Relaxed structures: Pm-3m YAg(100) on Pnnm In4Se3(100)

10 cells of YAg(100) on 2 of In4Se3(100), with [012] along [001]; the film is strained by +1.2% and −4.3% in the plane and +1.9% along its normal. The learned potential PET-MAD placed the film on the substrate, for up to three pairs of terminations. DFT then relaxed up to 6 Å on each side of the interface, with the rest of the substrate held and the rest of the film rigid, and the same atoms of each slab alone.

The interface (40 Ag, 64 In, 48 Se and 40 Y atoms), relaxed in r2SCAN+rVV10:
192
Lattice="8.1703 0 0 0 15.4445 0 0 0 51.2" pbc="T T F"
Se 0.017 1.39 6.597
Se 4.102 1.39 6.597
Se 3.998 6.529 7.036
Se 8.084 6.529 7.036
Se 4.065 11.855 7.09
Se 8.15 11.855 7.09
In 2.03 2.575 7.684
In 6.115 2.575 7.684
In 1.953 8.13 7.682
In 6.038 8.13 7.682
In 2.807 14.406 7.879
In 6.893 14.406 7.879
In 2.02 10.866 8.429
In 6.105 10.866 8.429
In 2.531 5.054 8.931
In 6.617 5.054 8.931
In 2.159 1.52 10.489
In 6.244 1.52 10.489
Se 0.1 3.612 10.74
Se 4.185 3.612 10.74
In 2.009 7.137 10.792
In 6.094 7.137 10.792
Se 0.01 13.979 10.849
Se 4.095 13.979 10.849
In 2.043 12.162 10.927
In 6.129 12.162 10.927
Se 4.075 8.81 10.957
Se 8.16 8.81 10.957
Se 2.043 1.134 13.239
Se 6.128 1.134 13.239
In 0 4.466 13.178
In 4.085 4.466 13.178
Se 2.043 6.223 13.301
Se 6.128 6.223 13.301
Se 2.043 11.251 13.447
Se 6.128 11.251 13.447
In 0 14.908 13.389
In 4.085 14.908 13.389
In 0 8.864 13.863
In 4.085 8.864 13.863
In 0 12.554 14.852
In 4.085 12.554 14.852
In 0 2.89 15.484
In 4.085 2.89 15.484
In 0 6.58 16.472
In 4.085 6.58 16.472
In 0 0.536 16.947
In 4.085 0.536 16.947
Se 2.043 4.193 16.889
Se 6.128 4.193 16.889
Se 2.043 9.221 17.034
Se 6.128 9.221 17.034
Se 2.043 14.31 17.096
Se 6.128 14.31 17.096
In 0 10.978 17.158
In 4.085 10.978 17.158
In 2.043 3.256 19.364
In 6.128 3.256 19.364
Se 0 6.588 19.425
Se 4.085 6.588 19.425
Se 0 1.499 19.487
Se 4.085 1.499 19.487
In 2.043 8.259 19.575
In 6.128 8.259 19.575
Se 0 11.915 19.633
Se 4.085 11.915 19.633
In 2.043 14.302 20.049
In 6.128 14.302 20.049
In 2.043 10.613 21.038
In 6.128 10.613 21.038
In 2.043 4.832 21.67
In 6.128 4.832 21.67
In 2.043 1.142 22.658
In 6.128 1.142 22.658
Se 0 3.529 23.075
Se 4.085 3.529 23.075
In 2.043 7.186 23.133
In 6.128 7.186 23.133
Se 0 13.946 23.221
Se 4.085 13.946 23.221
Se 0 8.857 23.282
Se 4.085 8.857 23.282
In 2.043 12.189 23.344
In 6.128 12.189 23.344
Se 1.993 0.945 25.535
In 3.968 4.399 25.54
In 0.017 4.504 25.592
Se 6.216 1.041 25.68
Se 1.966 6.383 25.713
Se 6.181 6.387 25.665
Se 6.106 11.199 25.768
Se 2.097 11.294 25.894
In 4.116 14.847 25.866
In 4.057 9.356 25.957
In 8.159 14.59 25.967
In 8.037 8.713 26.273
In 4.145 12.551 27.43
In 7.219 2.796 27.614
In 2.364 2.584 27.749
In 8.117 12.218 27.717
In 4.064 7.174 27.842
In 4.927 4.385 28.256
In 7.801 9.702 29.315
In 3.061 0.384 29.635
In 5.073 11.044 29.636
In 0.241 1.556 29.812
Se 6.545 14.139 30.264
Se 3.196 8.234 30.384
Se 1.637 12.669 30.372
Se 1.551 4.848 30.538
Se 6.432 6.541 30.469
Se 4.707 3.271 30.853
Y 0.73 7.375 31.53
Y 4.1 13.42 31.649
Y 7.272 4.16 31.731
Y 3.962 5.838 31.723
Y 5.727 0.917 31.788
Y 5.671 8.932 31.784
Y 7.346 11.959 31.821
Y 2.382 10.454 31.873
Y 0.803 14.919 31.898
Y 2.31 2.608 32.124
Ag 8.138 9.581 33.622
Ag 3.312 0.205 33.677
Ag 7.933 1.874 33.747
Ag 6.499 6.463 33.743
Ag 4.854 11.232 33.735
Ag 4.969 3.466 33.799
Ag 1.554 5.155 33.765
Ag 3.121 8.011 33.795
Ag 1.669 12.708 33.899
Ag 6.426 14.225 33.894
Y 7.333 4.219 35.545
Y 4.029 5.75 35.531
Y 0.715 7.344 35.53
Y 5.639 8.843 35.492
Y 7.337 11.888 35.54
Y 5.634 1.129 35.577
Y 2.384 2.671 35.574
Y 2.419 10.366 35.576
Y 4.041 13.46 35.582
Y 0.76 15.049 35.553
Ag 3.21 0.348 37.417
Ag 8.112 1.892 37.417
Ag 4.844 3.436 37.417
Ag 1.575 4.981 37.417
Ag 6.478 6.525 37.417
Ag 3.21 8.07 37.417
Ag 8.112 9.614 37.417
Ag 4.844 11.159 37.417
Ag 1.575 12.703 37.417
Ag 6.478 14.248 37.417
Y 5.661 1.12 39.258
Y 2.393 2.664 39.258
Y 7.295 4.209 39.258
Y 4.027 5.753 39.258
Y 0.758 7.298 39.258
Y 5.661 8.842 39.258
Y 2.393 10.386 39.258
Y 7.295 11.931 39.258
Y 4.027 13.475 39.258
Y 0.758 15.02 39.258
Ag 3.213 0.351 41.073
Ag 8.115 1.895 41.073
Ag 4.847 3.44 41.073
Ag 1.579 4.984 41.073
Ag 6.481 6.529 41.073
Ag 3.213 8.073 41.073
Ag 8.115 9.618 41.073
Ag 4.847 11.162 41.073
Ag 1.579 12.706 41.073
Ag 6.481 14.251 41.073
Y 5.661 1.118 42.927
Y 2.393 2.662 42.927
Y 7.295 4.207 42.927
Y 4.027 5.751 42.927
Y 0.759 7.295 42.927
Y 5.661 8.84 42.927
Y 2.393 10.384 42.927
Y 7.295 11.929 42.927
Y 4.027 13.473 42.927
Y 0.759 15.018 42.927
Ag 3.21 0.348 44.69
Ag 8.112 1.893 44.69
Ag 4.844 3.437 44.69
Ag 1.576 4.982 44.69
Ag 6.478 6.526 44.69
Ag 3.21 8.07 44.69
Ag 8.112 9.615 44.69
Ag 4.844 11.159 44.69
Ag 1.576 12.704 44.69
Ag 6.478 14.248 44.69

The strained slab of Pm-3m YAg(100) alone (40 Ag and 40 Y atoms), relaxed in r2SCAN+rVV10:
80
Lattice="8.1703 0 0 0 15.4445 0 0 0 25.92" pbc="T T F"
Y 5.685 1.137 6.607
Y 2.417 2.681 6.607
Y 7.319 4.226 6.607
Y 4.051 5.77 6.607
Y 0.783 7.315 6.607
Y 5.685 8.859 6.607
Y 2.417 10.403 6.607
Y 7.319 11.948 6.607
Y 4.051 13.492 6.607
Y 0.783 15.037 6.607
Ag 3.233 0.365 8.319
Ag 8.135 1.91 8.319
Ag 4.867 3.454 8.319
Ag 1.599 4.998 8.319
Ag 6.501 6.543 8.319
Ag 3.233 8.087 8.319
Ag 8.135 9.632 8.319
Ag 4.867 11.176 8.319
Ag 1.599 12.721 8.319
Ag 6.501 14.265 8.319
Y 5.681 1.133 10.21
Y 2.413 2.677 10.21
Y 7.316 4.222 10.21
Y 4.047 5.766 10.21
Y 0.779 7.311 10.21
Y 5.681 8.855 10.21
Y 2.413 10.399 10.21
Y 7.316 11.944 10.21
Y 4.047 13.488 10.21
Y 0.779 15.033 10.21
Ag 3.23 0.362 12.04
Ag 8.132 1.907 12.04
Ag 4.864 3.451 12.04
Ag 1.596 4.996 12.04
Ag 6.498 6.54 12.04
Ag 3.23 8.085 12.04
Ag 8.132 9.629 12.04
Ag 4.864 11.173 12.04
Ag 1.596 12.718 12.04
Ag 6.498 14.262 12.04
Y 5.681 1.135 13.88
Y 2.413 2.679 13.88
Y 7.315 4.223 13.88
Y 4.047 5.768 13.88
Y 0.779 7.312 13.88
Y 5.681 8.857 13.88
Y 2.413 10.401 13.88
Y 7.315 11.946 13.88
Y 4.047 13.49 13.88
Y 0.779 15.035 13.88
Ag 3.233 0.366 15.696
Ag 8.136 1.91 15.696
Ag 4.867 3.455 15.696
Ag 1.599 4.999 15.696
Ag 6.501 6.543 15.696
Ag 3.233 8.088 15.696
Ag 8.136 9.632 15.696
Ag 4.867 11.177 15.696
Ag 1.599 12.721 15.696
Ag 6.501 14.266 15.696
Y 5.681 1.132 17.55
Y 2.413 2.677 17.55
Y 7.315 4.221 17.55
Y 4.047 5.766 17.55
Y 0.779 7.31 17.55
Y 5.681 8.855 17.55
Y 2.413 10.399 17.55
Y 7.315 11.944 17.55
Y 4.047 13.488 17.55
Y 0.779 15.032 17.55
Ag 3.23 0.363 19.313
Ag 8.132 1.907 19.313
Ag 4.864 3.452 19.313
Ag 1.596 4.996 19.313
Ag 6.498 6.541 19.313
Ag 3.23 8.085 19.313
Ag 8.132 9.63 19.313
Ag 4.864 11.174 19.313
Ag 1.596 12.719 19.313
Ag 6.498 14.263 19.313

The interface (40 Ag, 64 In, 48 Se and 40 Y atoms), relaxed in r2SCAN+rVV10:
192
Lattice="8.1703 0 0 0 15.4445 0 0 0 51.84" pbc="T T F"
In 4.083 2.963 6.639
In 8.168 2.963 6.639
In 0.004 6.456 7.952
In 4.09 6.456 7.952
In 4.072 0.344 8.335
In 8.157 0.344 8.335
Se 2.039 4.082 8.439
Se 6.125 4.082 8.439
Se 2.059 9.951 8.492
Se 6.144 9.951 8.492
Se 2.018 13.797 8.623
Se 6.103 13.797 8.623
In 0.016 11.685 9.039
In 4.101 11.685 9.039
Se 0.003 6.847 10.841
Se 4.088 6.847 10.841
In 2.037 3.255 10.928
In 6.122 3.255 10.928
In 2.045 8.531 10.851
In 6.13 8.531 10.851
Se 4.079 1.472 10.98
Se 8.165 1.472 10.98
Se 4.083 12.156 11.601
Se 8.168 12.156 11.601
In 2.038 14.531 11.623
In 6.124 14.531 11.623
In 2.043 10.613 12.654
In 6.128 10.613 12.654
In 2.043 4.832 13.286
In 6.128 4.832 13.286
In 2.043 1.142 14.274
In 6.128 1.142 14.274
Se 0 3.529 14.691
Se 4.085 3.529 14.691
In 2.043 7.186 14.749
In 6.128 7.186 14.749
Se 0 13.946 14.837
Se 4.085 13.946 14.837
Se 0 8.857 14.899
Se 4.085 8.857 14.899
In 2.043 12.189 14.96
In 6.128 12.189 14.96
Se 2.043 1.134 17.228
Se 6.128 1.134 17.228
In 0 4.466 17.166
In 4.085 4.466 17.166
Se 2.043 6.223 17.29
Se 6.128 6.223 17.29
Se 2.043 11.251 17.435
Se 6.128 11.251 17.435
In 0 14.908 17.377
In 4.085 14.908 17.377
In 0 8.864 17.852
In 4.085 8.864 17.852
In 0 12.554 18.84
In 4.085 12.554 18.84
In 0 2.89 19.472
In 4.085 2.89 19.472
In 0 6.58 20.461
In 4.085 6.58 20.461
In 0 0.536 20.935
In 4.085 0.536 20.935
Se 2.043 4.193 20.878
Se 6.128 4.193 20.878
Se 2.043 9.221 21.023
Se 6.128 9.221 21.023
In 0 10.978 21.146
In 4.085 10.978 21.146
Se 2.043 14.31 21.084
Se 6.128 14.31 21.084
In 2.043 3.256 23.352
In 6.128 3.256 23.352
Se 0 6.588 23.414
Se 4.085 6.588 23.414
Se 0 1.499 23.476
Se 4.085 1.499 23.476
In 2.043 8.259 23.563
In 6.128 8.259 23.563
Se 0 11.915 23.621
Se 4.085 11.915 23.621
In 2.043 14.302 24.038
In 6.128 14.302 24.038
In 2.043 10.613 25.026
In 6.128 10.613 25.026
In 2.043 4.832 25.658
In 6.128 4.832 25.658
In 3.639 0.826 26.284
Se 8.109 8.734 26.637
Se 4.198 9.176 26.901
Se 8.127 3.332 27.144
In 6.537 12.304 27.244
In 5.905 7.168 27.303
In 2.217 12.078 27.36
Se 0.392 14.068 27.384
In 1.956 7.003 27.504
Se 4.282 13.724 27.555
Se 4.11 4.011 27.692
In 5.885 1.824 27.859
In 1.697 1.513 28.436
In 8.015 5.449 28.933
In 0.29 9.366 29.129
In 3.561 8.381 29.505
In 5.037 5.638 29.813
Se 6.744 11.76 29.92
In 0.907 14.417 29.984
Se 2.489 11.385 30.073
In 4.312 13.973 30.207
In 6.505 0.61 30.363
Se 3.424 2.188 31.13
Se 0.176 3.732 31.187
Se 1.599 6.948 31.512
Se 6.521 8.521 31.474
Y 4.824 10.725 31.657
Y 0.925 9.611 32.082
Y 0.9 1.217 32.157
Y 5.813 3.123 32.2
Y 7.023 13.532 32.236
Y 2.535 4.483 32.449
Y 2.2 12.872 32.434
Y 7.342 6.086 32.46
Y 4.11 7.546 32.541
Y 4.278 0.062 32.799
Ag 6.835 0.822 34.166
Ag 3.176 10.069 34.18
Ag 4.766 12.831 34.151
Ag 4.905 5.281 34.318
Ag 1.519 7.026 34.342
Ag 6.641 8.582 34.284
Ag 8.066 11.488 34.254
Ag 0.035 3.669 34.354
Ag 1.55 14.85 34.447
Ag 3.008 2.269 34.531
Y 5.643 2.989 36.04
Y 7.263 13.863 36.049
Y 2.406 4.68 36.14
Y 7.274 6.14 36.107
Y 4.051 7.73 36.107
Y 0.783 9.267 36.131
Y 5.642 10.785 36.079
Y 2.363 12.32 36.096
Y 4.043 15.35 36.208
Y 0.734 1.533 36.257
Ag 6.471 0.742 37.998
Ag 3.203 2.287 37.998
Ag 8.105 3.831 37.998
Ag 4.837 5.375 37.998
Ag 1.569 6.92 37.998
Ag 6.471 8.464 37.998
Ag 3.203 10.009 37.998
Ag 8.105 11.553 37.998
Ag 4.837 13.098 37.998
Ag 1.569 14.642 37.998
Y 0.751 1.514 39.838
Y 5.654 3.059 39.838
Y 2.385 4.603 39.838
Y 7.288 6.148 39.838
Y 4.02 7.692 39.838
Y 0.751 9.237 39.838
Y 5.654 10.781 39.838
Y 2.385 12.325 39.838
Y 7.288 13.87 39.838
Y 4.02 15.414 39.838
Ag 6.474 0.745 41.654
Ag 3.206 2.29 41.654
Ag 8.108 3.834 41.654
Ag 4.84 5.379 41.654
Ag 1.572 6.923 41.654
Ag 6.474 8.468 41.654
Ag 3.206 10.012 41.654
Ag 8.108 11.557 41.654
Ag 4.84 13.101 41.654
Ag 1.572 14.646 41.654
Y 0.751 1.512 43.508
Y 5.654 3.057 43.508
Y 2.386 4.601 43.508
Y 7.288 6.146 43.508
Y 4.02 7.69 43.508
Y 0.751 9.235 43.508
Y 5.654 10.779 43.508
Y 2.386 12.323 43.508
Y 7.288 13.868 43.508
Y 4.02 15.412 43.508
Ag 6.471 0.743 45.271
Ag 3.203 2.287 45.271
Ag 8.105 3.832 45.271
Ag 4.837 5.376 45.271
Ag 1.569 6.921 45.271
Ag 6.471 8.465 45.271
Ag 3.203 10.009 45.271
Ag 8.105 11.554 45.271
Ag 4.837 13.098 45.271
Ag 1.569 14.643 45.271

The interface (40 Ag, 64 In, 48 Se and 40 Y atoms), relaxed in r2SCAN+rVV10:
192
Lattice="8.1703 0 0 0 15.4445 0 0 0 51.84" pbc="T T F"
In 0.001 13.409 6.652
In 4.087 13.409 6.652
In 4.079 6.59 8.225
In 8.164 6.59 8.225
Se 2.028 3.209 8.448
Se 6.114 3.209 8.448
Se 2.044 14.851 8.462
Se 6.13 14.851 8.462
Se 2.03 9.062 8.646
Se 6.115 9.062 8.646
In 4.074 11.01 8.633
In 8.159 11.01 8.633
In 4.078 1.325 8.751
In 8.163 1.325 8.751
In 2.036 3.204 11.087
In 6.121 3.204 11.087
Se 4.08 6.543 11.15
Se 8.165 6.543 11.15
In 2.035 8.256 11.213
In 6.12 8.256 11.213
Se 4.084 11.859 11.284
Se 8.169 11.859 11.284
Se 4.079 1.42 11.403
Se 8.164 1.42 11.403
In 2.048 14.245 11.495
In 6.133 14.245 11.495
In 2.043 10.613 12.686
In 6.128 10.613 12.686
In 2.043 4.832 13.318
In 6.128 4.832 13.318
In 2.043 1.142 14.306
In 6.128 1.142 14.306
Se 0 3.529 14.723
Se 4.085 3.529 14.723
In 2.043 7.186 14.781
In 6.128 7.186 14.781
Se 0 8.857 14.93
Se 4.085 8.857 14.93
Se 0 13.946 14.868
Se 4.085 13.946 14.868
In 2.043 12.189 14.992
In 6.128 12.189 14.992
In 0 4.466 17.198
In 4.085 4.466 17.198
Se 2.043 1.134 17.259
Se 6.128 1.134 17.259
Se 2.043 6.223 17.321
Se 6.128 6.223 17.321
In 0 14.908 17.409
In 4.085 14.908 17.409
Se 2.043 11.251 17.467
Se 6.128 11.251 17.467
In 0 8.864 17.883
In 4.085 8.864 17.883
In 0 12.554 18.872
In 4.085 12.554 18.872
In 0 2.89 19.504
In 4.085 2.89 19.504
In 0 6.58 20.492
In 4.085 6.58 20.492
Se 2.043 4.193 20.909
Se 6.128 4.193 20.909
In 0 0.536 20.967
In 4.085 0.536 20.967
Se 2.043 9.221 21.055
Se 6.128 9.221 21.055
Se 2.043 14.31 21.116
Se 6.128 14.31 21.116
In 0 10.978 21.178
In 4.085 10.978 21.178
In 2.043 3.256 23.384
In 6.128 3.256 23.384
Se 0 6.588 23.446
Se 4.085 6.588 23.446
Se 0 1.499 23.507
Se 4.085 1.499 23.507
In 2.043 8.259 23.595
In 6.128 8.259 23.595
Se 0 11.915 23.653
Se 4.085 11.915 23.653
In 2.043 14.302 24.07
In 6.128 14.302 24.07
In 2.043 10.613 25.058
In 6.128 10.613 25.058
In 2.043 4.832 25.69
In 6.128 4.832 25.69
In 2.334 1.169 26.409
In 5.931 1.157 26.871
Se 8.107 3.309 26.869
In 6.152 7.266 27.048
Se 0.033 8.989 27.296
Se 4.131 3.746 27.369
In 1.885 7.014 27.435
Se 3.957 8.674 27.37
In 1.935 12.116 27.416
Se 7.901 13.596 27.493
In 5.797 11.729 27.718
Se 3.917 13.87 27.708
In 0.554 4.915 28.89
Se 1.843 1.254 29.287
Se 6.576 6.49 29.773
In 4.824 9.843 29.806
Se 6.411 1.095 29.896
In 0.144 14.581 29.88
In 4.103 4.585 29.973
In 7.879 9.073 29.985
Se 2.209 11.314 30.229
In 3.294 14.219 30.268
Se 2.258 7.397 30.461
In 4.036 1.806 30.957
In 1.359 3.329 31.051
Se 6.221 12.341 31.062
Y 4.751 7.09 31.919
Y 0.3 6.055 32.082
Y 6.718 2.827 32.222
Y 5.773 14.889 32.229
Y 0.529 12.744 32.322
Y 1.668 0.493 32.412
Y 1.832 9.265 32.375
Y 3.809 12.048 32.547
Y 6.548 9.984 32.665
Y 3.646 4.054 32.974
Ag 6.303 5.164 34.017
Ag 4.402 1.427 34.108
Ag 0.883 3.324 34.062
Ag 7.569 0.397 34.34
Ag 2.663 6.6 34.292
Ag 7.797 7.903 34.321
Ag 4.146 9.417 34.282
Ag 2.996 14.222 34.389
Ag 6.102 12.658 34.525
Ag 1.021 10.987 34.573
Y 6.729 2.663 35.99
Y 5.224 7.18 35.974
Y 1.933 1.137 36.067
Y 0.372 5.595 36.075
Y 3.568 11.805 36.149
Y 0.398 13.489 36.067
Y 1.916 8.709 36.233
Y 6.82 10.296 36.224
Y 5.221 14.951 36.193
Y 3.573 4.148 36.259
Ag 7.66 0.271 37.999
Ag 4.392 1.815 37.999
Ag 1.124 3.359 37.999
Ag 6.026 4.904 37.999
Ag 2.758 6.448 37.999
Ag 7.66 7.993 37.999
Ag 4.392 9.537 37.999
Ag 1.124 11.082 37.999
Ag 6.026 12.626 37.999
Ag 2.758 14.171 37.999
Y 1.941 1.043 39.84
Y 6.843 2.587 39.84
Y 3.575 4.132 39.84
Y 0.307 5.676 39.84
Y 5.209 7.221 39.84
Y 1.941 8.765 39.84
Y 6.843 10.309 39.84
Y 3.575 11.854 39.84
Y 0.307 13.398 39.84
Y 5.209 14.943 39.84
Ag 7.663 0.274 41.655
Ag 4.395 1.818 41.655
Ag 1.127 3.363 41.655
Ag 6.029 4.907 41.655
Ag 2.761 6.452 41.655
Ag 7.663 7.996 41.655
Ag 4.395 9.541 41.655
Ag 1.127 11.085 41.655
Ag 6.029 12.629 41.655
Ag 2.761 14.174 41.655
Y 1.941 1.041 43.509
Y 6.843 2.585 43.509
Y 3.575 4.13 43.509
Y 0.307 5.674 43.509
Y 5.209 7.218 43.509
Y 1.941 8.763 43.509
Y 6.843 10.307 43.509
Y 3.575 11.852 43.509
Y 0.307 13.396 43.509
Y 5.209 14.941 43.509
Ag 7.66 0.271 45.272
Ag 4.392 1.816 45.272
Ag 1.124 3.36 45.272
Ag 6.026 4.905 45.272
Ag 2.758 6.449 45.272
Ag 7.66 7.993 45.272
Ag 4.392 9.538 45.272
Ag 1.124 11.082 45.272
Ag 6.026 12.627 45.272
Ag 2.758 14.171 45.272
